Relaxed point defects in LaAsO4 (I41/a)

Each is one defect in a periodic cell, named by the atoms that it adds and removes. Nearby atoms may have rearranged, and its site needn't be the most stable one. Unless it was free, the lattice is the bulk crystal's, which may come from another functional.

As in place of one O atom (As11La10O39, charge -3), loosely relaxed in r2SCAN:
60
Lattice="7.7845 2.5948 -5.9405 -2.5948 7.7845 -5.9405 7.7845 2.5948 5.9405" pbc="T T T"
O 7.034 10.359 -9.413
O 5.786 7.82 -8.417
La 7.792 6.464 -7.539
As 5.198 9.085 -7.449
O 9.144 8.379 -6.597
O 6.507 9.726 -6.579
O 6.516 4.489 -6.522
O 4.032 8.365 -6.453
O -1.181 8.157 -6.172
O 6.458 7.095 -5.356
O 9.076 10.941 -5.428
O 3.949 5.778 -5.336
O 9.062 5.832 -5.299
O 1.334 7.162 -5.251
O 11.606 12.323 -5.32
La 7.77 3.862 -4.455
La 8.003 8.792 -4.49
La 2.717 9.103 -4.464
As 10.296 11.638 -4.479
La 2.436 3.943 -4.391
As 5.205 6.448 -4.4
As 10.412 6.397 -4.449
As -0.032 6.563 -4.446
O 4.377 2.482 -3.569
O 5.873 5.124 -3.568
O 11.112 5.146 -3.554
O 0.669 5.387 -3.455
O 4.544 7.737 -3.514
O 9.862 7.663 -3.455
O 10.947 10.383 -3.534
As 6.279 10.679 -3.389
O 8.498 5.224 -2.47
O 3.446 5.474 -2.522
O 7.087 7.61 -2.508
O 7.034 2.555 -2.378
O 1.943 3.371 -2.373
O 12.408 7.697 -2.416
O 1.895 7.836 -2.396
O 8.526 9.98 -2.084
As 2.584 6.539 -1.553
La 4.957 3.783 -1.54
La 10.362 3.885 -1.482
As 7.763 6.417 -1.491
As 13.016 6.419 -1.471
As 2.612 1.139 -1.416
La 5.279 8.972 -1.352
La 10.442 9.038 -1.409
O 6.361 5.852 -0.699
O 11.7 5.8 -0.589
O 8.961 7.254 -0.607
O 3.754 7.218 -0.513
O 4.106 1.85 -0.449
O 8.786 4.823 0.14
O 6.312 3.386 0.447
O 3.788 4.559 0.516
O 6.532 8.297 0.655
As 7.653 4.114 1.231
La 5.056 6.494 1.458
O 7.062 5.486 2.105
O 5.904 2.55 3.58

As in place of one O atom (As11La10O39, charge +2, atomic moments summing to 0.6 μB), loosely relaxed in r2SCAN:
60
Lattice="7.7845 2.5948 -5.9405 -2.5948 7.7845 -5.9405 7.7845 2.5948 5.9405" pbc="T T T"
O 7.07 10.331 -9.445
O 5.831 7.86 -8.259
La 7.724 6.534 -7.474
As 5.192 9.16 -7.356
O 9.05 8.407 -6.56
O 6.541 4.559 -6.526
O 3.9 8.493 -6.466
O 6.435 9.817 -6.396
O 1.133 7.333 -5.463
O 9.125 5.805 -5.386
O 6.504 7.14 -5.375
O 3.924 5.908 -5.302
O 9.054 10.967 -5.312
O 11.603 12.295 -5.313
La 2.653 3.978 -4.536
As 10.423 6.42 -4.468
As -0.016 6.517 -4.463
La 7.766 3.909 -4.406
As 5.236 6.544 -4.417
La 7.941 8.899 -4.447
La 2.65 9.119 -4.449
As 10.296 11.694 -4.407
O 11.117 5.168 -3.552
O 4.424 2.589 -3.517
O 5.836 5.251 -3.495
O 0.827 5.371 -3.543
O 9.81 7.718 -3.532
O 4.626 7.879 -3.549
O 10.963 10.453 -3.454
O 1.722 1.98 -2.472
O 7.108 2.627 -2.353
O 3.185 5.076 -2.384
O 8.575 5.264 -2.443
O 7.049 7.641 -2.354
O 12.402 7.739 -2.394
O 2.023 7.757 -2.412
O 8.494 10.205 -2.264
La 10.432 3.843 -1.508
La 5.139 3.88 -1.503
As 2.559 6.411 -1.537
As 7.922 6.49 -1.481
As 13.056 6.461 -1.484
La 10.512 9.088 -1.442
La 5.136 8.882 -1.304
As 2.661 0.993 -1.224
O 3.785 2.038 -0.569
O 11.782 5.803 -0.575
O 3.865 6.986 -0.599
O 9.106 7.318 -0.595
O 1.298 0.445 -0.395
O 6.761 5.664 -0.446
O 9.118 4.845 0.298
O 6.446 3.321 0.51
O 3.885 4.533 0.565
O 6.518 8.303 0.643
As 7.585 4.5 0.988
La 4.998 6.558 1.563
O 7.098 5.662 2.16
As 8.58 3.209 2.639
O 5.981 2.612 3.536

As in place of one O atom (As11La10O39, charge +4, atomic moments summing to 0.7 μB), loosely relaxed in r2SCAN:
60
Lattice="7.7845 2.5948 -5.9405 -2.5948 7.7845 -5.9405 7.7845 2.5948 5.9405" pbc="T T T"
O 7.102 10.29 -9.458
O 5.807 7.816 -8.283
As 5.171 9.129 -7.399
La 7.782 6.665 -7.311
O 6.442 4.666 -6.45
O 3.922 8.46 -6.452
O 6.454 9.775 -6.49
O 9.114 8.469 -6.434
O 9.151 5.713 -5.361
O 1.248 7.165 -5.352
O 9.09 10.979 -5.366
O 3.965 5.886 -5.313
O 6.54 7.208 -5.322
O 11.644 12.24 -5.346
La 2.658 3.963 -4.5
La 2.659 9.067 -4.456
La 7.762 9.149 -4.463
La 7.758 3.826 -4.444
As 0.005 6.442 -4.43
As 10.377 6.358 -4.382
As 5.264 6.536 -4.42
As 10.324 11.675 -4.44
La 12.813 9.157 -4.309
O 4.458 2.566 -3.537
O 11.174 5.144 -3.504
O 0.703 5.194 -3.507
O 5.877 5.259 -3.481
O 4.655 7.881 -3.546
O 10.918 10.367 -3.51
O 9.495 7.447 -3.298
O 1.763 2.379 -2.412
O 7.055 2.562 -2.405
O 3.172 5.101 -2.354
O 8.582 5.071 -2.433
O 7.093 7.706 -2.423
O 2.117 7.764 -2.356
O 12.274 7.789 -2.357
O 8.36 10.355 -2.389
As 8.247 6.619 -1.879
La 5.1 3.876 -1.554
La 10.517 3.77 -1.543
As 2.594 1.215 -1.388
As 2.622 6.424 -1.45
As 12.965 6.568 -1.411
La 10.425 9.196 -1.395
La 5.224 8.794 -1.316
O 1.274 0.509 -0.568
O 3.84 1.976 -0.565
O 6.872 5.745 -0.579
O 11.792 5.735 -0.553
O 3.983 6.945 -0.564
O 9.215 7.189 -0.627
O 6.567 3.25 0.379
O 9.219 4.528 0.5
As 7.559 4.593 0.471
O 6.532 8.292 0.627
O 3.777 4.617 0.712
O 7.191 5.167 2.116
As 7.877 3.765 3.149
O 6.063 2.849 3.494

As in place of one O atom (As11La10O39, charge -2, atomic moments summing to 0.7 μB), loosely relaxed in r2SCAN:
60
Lattice="7.7845 2.5948 -5.9405 -2.5948 7.7845 -5.9405 7.7845 2.5948 5.9405" pbc="T T T"
O 7.055 10.342 -9.419
O 5.789 7.817 -8.382
La 7.764 6.455 -7.501
As 5.185 9.095 -7.44
O 9.134 8.375 -6.619
O 6.51 4.483 -6.518
O 3.968 8.409 -6.47
O 6.478 9.737 -6.546
O 6.424 7.109 -5.369
O 9.092 10.935 -5.421
O 3.931 5.77 -5.316
O 9.01 5.918 -5.251
O 11.616 12.33 -5.337
O 1.331 7.163 -5.249
La 7.795 3.869 -4.453
La 8.028 8.757 -4.499
La 2.655 9.087 -4.485
As 10.316 11.642 -4.483
La 2.461 3.914 -4.395
As 10.417 6.406 -4.447
As -0.002 6.531 -4.42
As 5.19 6.454 -4.399
O 4.391 2.494 -3.577
O 5.877 5.144 -3.557
O 11.092 5.126 -3.576
O 0.69 5.319 -3.461
O 4.529 7.751 -3.513
O 10.982 10.393 -3.544
O 9.901 7.684 -3.448
As 6.325 10.662 -3.396
O 3.406 5.422 -2.531
O 7.093 7.621 -2.486
O 7.048 2.569 -2.387
O 8.5 5.229 -2.446
O 12.418 7.689 -2.417
O 1.893 7.82 -2.417
O 1.976 3.171 -2.256
O 8.567 10.007 -2.127
As 2.582 6.528 -1.567
As 2.598 1.18 -1.535
La 5.004 3.811 -1.544
La 10.351 3.871 -1.473
As 7.773 6.426 -1.471
As 13.015 6.409 -1.473
La 10.459 9.026 -1.405
La 5.26 8.963 -1.349
O 6.378 5.851 -0.669
O 3.921 1.886 -0.55
O 11.696 5.796 -0.587
O 8.971 7.255 -0.58
O 3.766 7.188 -0.535
O 1.425 0.564 -0.338
O 8.803 4.831 0.177
O 6.33 3.343 0.471
O 3.809 4.544 0.518
O 6.532 8.367 0.641
As 7.648 4.122 1.24
La 5.077 6.494 1.475
O 7.069 5.467 2.146
O 5.9 2.538 3.568

As in place of one La atom (As11La9O40, charge +2, atomic moments summing to 1.8 μB), loosely relaxed in r2SCAN:
60
Lattice="7.7845 2.5948 -5.9405 -2.5948 7.7845 -5.9405 7.7845 2.5948 5.9405" pbc="T T T"
O 6.961 10.469 -9.503
O 5.892 7.854 -8.405
As 5.241 9.098 -7.475
La 7.798 6.424 -7.408
O 3.9 8.509 -6.639
O 6.466 9.807 -6.56
O 6.429 4.572 -6.529
O 9.117 8.384 -6.516
O 3.974 5.793 -5.385
O 1.194 7.211 -5.389
O 6.471 7.152 -5.417
O 9.131 10.99 -5.364
O 9.106 5.755 -5.323
O 11.666 12.368 -5.328
La 2.535 3.925 -4.465
As 5.264 6.428 -4.461
As -0.085 6.553 -4.482
La 2.66 9.063 -4.466
La 7.771 9.073 -4.474
As 10.396 6.457 -4.441
As 10.379 11.68 -4.434
As 7.856 3.809 -3.797
O 4.557 7.687 -3.552
O 5.84 10.394 -3.559
O 4.491 2.566 -3.534
O 5.971 5.153 -3.526
O 11.105 5.212 -3.524
O 0.624 5.329 -3.543
O 9.69 7.719 -3.541
O 11.067 10.408 -3.535
O 7.142 2.672 -2.483
O 8.448 5.047 -2.478
O 7.096 7.693 -2.477
O 1.971 2.594 -2.393
O 3.276 5.231 -2.418
O 1.9 7.749 -2.413
O 12.277 7.763 -2.416
O 8.467 10.402 -2.412
As 7.746 6.433 -1.566
As 2.631 1.307 -1.494
La 5.102 3.881 -1.465
As 2.59 6.487 -1.494
As 12.939 6.492 -1.489
La 5.189 9.135 -1.484
La 10.37 9.077 -1.502
La 10.49 3.92 -1.438
O 9.074 7.037 -0.713
O 1.343 0.644 -0.596
O 6.522 5.752 -0.627
O 3.858 7.185 -0.585
O 3.882 1.964 -0.55
O 11.692 5.832 -0.541
O 6.483 8.426 0.53
O 6.505 3.233 0.562
O 3.848 4.57 0.568
O 9.077 4.555 0.571
As 7.786 3.895 1.467
La 5.206 6.472 1.463
O 7.139 5.18 2.384
O 5.829 2.609 3.563

As in place of one La atom (As11La9O40, charge +1, atomic moments summing to 0.9 μB), loosely relaxed in r2SCAN:
60
Lattice="7.7845 2.5948 -5.9405 -2.5948 7.7845 -5.9405 7.7845 2.5948 5.9405" pbc="T T T"
O 6.991 10.448 -9.491
O 5.89 7.849 -8.397
As 5.236 9.098 -7.474
La 7.808 6.421 -7.384
O 3.897 8.504 -6.637
O 6.46 9.807 -6.556
O 6.43 4.577 -6.54
O 9.107 8.401 -6.522
O 3.961 5.805 -5.376
O 1.212 7.195 -5.381
O 6.463 7.16 -5.395
O 9.131 10.99 -5.369
O 9.118 5.761 -5.342
O 11.669 12.368 -5.341
La 2.56 3.911 -4.458
As -0.067 6.541 -4.469
As 10.394 6.454 -4.456
La 2.647 9.067 -4.464
La 7.776 9.08 -4.475
As 10.389 11.692 -4.452
As 5.248 6.438 -4.44
As 7.86 3.8 -3.832
O 5.848 10.398 -3.557
O 4.483 2.551 -3.528
O 5.938 5.172 -3.508
O 11.108 5.222 -3.523
O 0.635 5.302 -3.543
O 4.541 7.712 -3.549
O 9.697 7.724 -3.549
O 11.058 10.407 -3.543
O 7.148 2.665 -2.482
O 8.447 5.052 -2.476
O 7.099 7.699 -2.466
O 1.954 2.591 -2.392
O 3.258 5.223 -2.421
O 1.901 7.75 -2.419
O 12.277 7.764 -2.418
O 8.466 10.4 -2.404
As 7.751 6.429 -1.567
As 2.619 1.308 -1.492
La 5.1 3.888 -1.486
As 2.588 6.488 -1.497
As 12.948 6.49 -1.496
La 5.163 9.141 -1.457
La 10.372 9.077 -1.498
La 10.491 3.918 -1.441
O 9.077 7.042 -0.709
O 1.342 0.635 -0.596
O 3.879 1.966 -0.556
O 6.528 5.754 -0.621
O 11.694 5.833 -0.552
O 3.864 7.165 -0.592
O 6.496 8.417 0.542
O 6.512 3.23 0.557
O 3.856 4.572 0.564
O 9.077 4.557 0.569
As 7.79 3.895 1.468
La 5.194 6.482 1.457
O 7.131 5.177 2.38
O 5.834 2.611 3.549

One La vacancy (As28La27O112, charge -3), relaxed in r2SCAN:
167
Lattice="0 -5.1896 -11.881 -2.5948 12.9741 -5.9405 12.9741 -2.5948 5.9405" pbc="T T T"
As -0.007 6.467 -16.311
O 0.689 5.15 -15.449
O -0.612 7.641 -15.3
O 3.279 5.231 -14.268
As 2.589 1.303 -13.365
La 0.008 3.88 -13.367
La 5.188 3.886 -13.362
As 2.593 6.503 -13.359
La 0.025 -1.462 -13.238
O 1.301 0.671 -12.465
O 3.858 1.984 -12.451
O 1.325 5.806 -12.458
O 6.438 5.827 -12.502
O -1.335 7.094 -12.4
O 3.854 7.175 -12.432
O 1.442 -1.899 -11.434
O 8.941 4.493 -11.43
O 3.935 -0.609 -11.288
O 1.332 3.222 -11.302
O 6.453 3.196 -11.287
O -1.309 4.547 -11.289
O 3.854 4.591 -11.309
O 1.293 8.403 -11.325
O -1.341 9.754 -11.286
La 5.149 -3.908 -10.398
As 2.615 -1.296 -10.421
La 0.009 1.275 -10.401
La 5.195 1.295 -10.391
La 10.374 1.311 -10.395
As 2.597 3.906 -10.39
As 7.769 3.889 -10.417
La -0.007 6.506 -10.408
La 5.217 6.5 -10.392
O 8.473 -2.589 -9.487
O 3.313 -2.543 -9.492
O 7.11 -0.054 -9.493
O 1.954 -0.012 -9.494
O 3.281 2.638 -9.482
O 8.43 2.604 -9.49
O 7.062 5.134 -9.491
O 1.907 5.171 -9.481
O -1.922 7.821 -9.452
O 3.248 7.811 -9.502
O 5.884 -2.556 -8.352
O 9.692 -0.067 -8.356
O 4.544 -5.194 -8.328
O 11.069 -2.605 -8.316
O 0.697 -2.482 -8.255
O 4.524 -0.019 -8.328
O 11.037 2.539 -8.286
O 0.706 2.649 -8.348
O 5.86 2.608 -8.318
O 4.486 5.149 -8.342
O -0.676 5.176 -8.334
O 0.669 7.826 -8.344
O 5.813 7.787 -8.334
O -0.686 10.378 -8.308
O 9.675 5.075 -8.248
La 2.425 -3.916 -7.549
La 7.945 6.512 -7.55
La 7.769 -3.901 -7.436
As 5.17 -1.315 -7.428
As 10.386 -1.324 -7.433
As 0.008 -1.235 -7.389
La 2.609 1.303 -7.424
La 7.789 1.272 -7.429
As 10.367 3.828 -7.383
As 0.01 3.903 -7.433
As 5.203 3.904 -7.425
La 2.596 6.508 -7.434
As -0.013 9.094 -7.424
As 5.183 9.073 -7.429
O 11.562 -5.788 -6.598
O 3.889 -1.987 -6.539
O 9.09 -1.978 -6.535
O 6.444 -0.634 -6.514
O 11.627 -0.608 -6.512
O 3.934 3.224 -6.505
O 1.276 4.591 -6.523
O 6.48 4.586 -6.534
O -1.253 8.376 -6.501
O 3.909 8.414 -6.506
O 1.284 9.741 -6.525
O 1.249 -0.52 -6.444
O 9.125 3.113 -6.439
O 9.097 -4.538 -5.363
O 6.436 -3.218 -5.385
O 11.628 -3.173 -5.357
O 3.93 0.617 -5.375
O 1.265 2.023 -5.375
O 6.473 1.963 -5.387
O -1.257 5.798 -5.36
O 3.93 5.823 -5.385
O 1.275 7.157 -5.351
O 6.477 7.178 -5.385
O -1.252 10.951 -5.357
O 9.122 0.578 -5.347
O 9.11 5.817 -5.341
As 5.161 -3.901 -4.483
La 2.573 -1.311 -4.459
La 7.781 -1.321 -4.465
As 0.006 1.314 -4.467
As 5.202 1.293 -4.466
La 7.779 3.902 -4.478
As 5.209 6.501 -4.483
La 2.598 9.089 -4.454
La 7.796 9.074 -4.455
As 10.38 -3.878 -4.435
As 10.384 1.286 -4.447
La 2.599 3.911 -4.45
As 0.009 6.47 -4.434
As 10.366 6.502 -4.417
O 4.506 -2.624 -3.561
O 9.685 -2.563 -3.568
O 0.679 0.049 -3.554
O 5.903 0.034 -3.558
O 4.553 2.586 -3.572
O 5.866 5.225 -3.562
O 4.523 7.756 -3.554
O 5.835 10.392 -3.571
O 11.08 0.037 -3.52
O -0.669 2.571 -3.538
O 9.703 2.558 -3.539
O 0.691 5.204 -3.531
O -0.687 7.733 -3.527
O 9.694 7.77 -3.508
O 10.979 -5.052 -3.42
O 3.367 0.051 -2.487
O 1.996 2.573 -2.457
O 7.091 -2.633 -2.403
O 12.316 -2.543 -2.358
O 8.469 0.028 -2.407
O 7.115 2.562 -2.398
O 3.285 5.23 -2.388
O 8.45 5.195 -2.406
O 7.103 7.74 -2.386
O 1.939 7.768 -2.411
La 5.18 -1.304 -1.497
La 10.371 -1.296 -1.491
As 2.656 1.291 -1.54
As 7.788 1.29 -1.488
La 5.201 3.9 -1.486
La 10.38 3.892 -1.479
As 7.802 6.477 -1.484
La 10.357 9.246 -1.358
O 1.41 0.605 -0.669
O 9.043 -3.208 -0.588
O 6.528 0.597 -0.581
O 11.716 0.629 -0.582
O 3.945 1.955 -0.632
O 9.063 1.963 -0.578
O 6.532 5.794 -0.57
O 9.086 7.108 -0.578
O 11.708 -4.495 -0.525
O 6.509 -1.974 0.553
O 11.691 -1.935 0.575
O 3.864 -0.654 0.573
O 9.042 -0.615 0.563
O 6.536 3.18 0.561
O 9.064 4.543 0.575
As 7.773 -1.294 1.473
La 10.403 1.287 1.503
As 7.791 3.866 1.482
O 7.071 -0.033 2.376
O 10.985 -2.569 3.494
O 9.604 -0.056 3.462
As 10.321 -1.291 4.412

One O vacancy (As10La10O39), loosely relaxed in r2SCAN:
59
Lattice="7.7845 2.5948 -5.9405 -2.5948 7.7845 -5.9405 7.7845 2.5948 5.9405" pbc="T T T"
O 7.105 10.374 -9.489
O 5.867 7.815 -8.34
La 7.767 6.459 -7.47
As 5.194 9.078 -7.42
O 6.444 4.574 -6.489
O 3.913 8.408 -6.522
O 9.108 8.39 -6.525
O 6.457 9.736 -6.483
O 9.118 5.784 -5.373
O 1.248 7.195 -5.394
O 6.47 7.152 -5.393
O 9.11 10.977 -5.364
O 11.652 12.321 -5.358
O 3.898 5.848 -5.349
La 2.562 3.859 -4.474
La 7.764 3.895 -4.455
As 0.007 6.51 -4.45
As 5.194 6.508 -4.466
As 10.383 6.466 -4.462
La 7.833 9.022 -4.502
La 2.611 9.127 -4.471
As 10.373 11.657 -4.444
O 9.706 7.751 -3.569
O 4.59 7.851 -3.582
O 4.519 2.558 -3.543
O 5.861 5.244 -3.544
O 11.074 5.221 -3.529
O 0.706 5.261 -3.535
O 11.036 10.388 -3.523
O 8.339 10.392 -2.466
O 1.9 2.562 -2.418
O 7.131 2.572 -2.39
O 3.284 5.219 -2.405
O 8.454 5.233 -2.42
O 12.292 7.734 -2.384
O 1.934 7.77 -2.396
O 7.131 7.783 -2.425
As 2.559 1.289 -1.502
La 5.223 3.893 -1.461
La 10.335 3.905 -1.456
As 2.59 6.48 -1.502
As 7.789 6.504 -1.506
As 12.99 6.47 -1.48
La 10.37 9.094 -1.486
La 5.179 8.984 -1.416
O 1.263 0.615 -0.622
O 3.85 1.936 -0.609
O 11.727 5.778 -0.575
O 6.474 5.882 -0.628
O 3.85 7.144 -0.561
O 9.059 7.189 -0.599
O 9.03 4.613 0.535
O 6.494 3.262 0.586
O 3.859 4.545 0.56
O 6.52 8.409 0.589
La 5.233 6.422 1.502
As 7.863 3.787 1.605
O 7.124 5.227 2.356
O 5.946 2.624 3.559
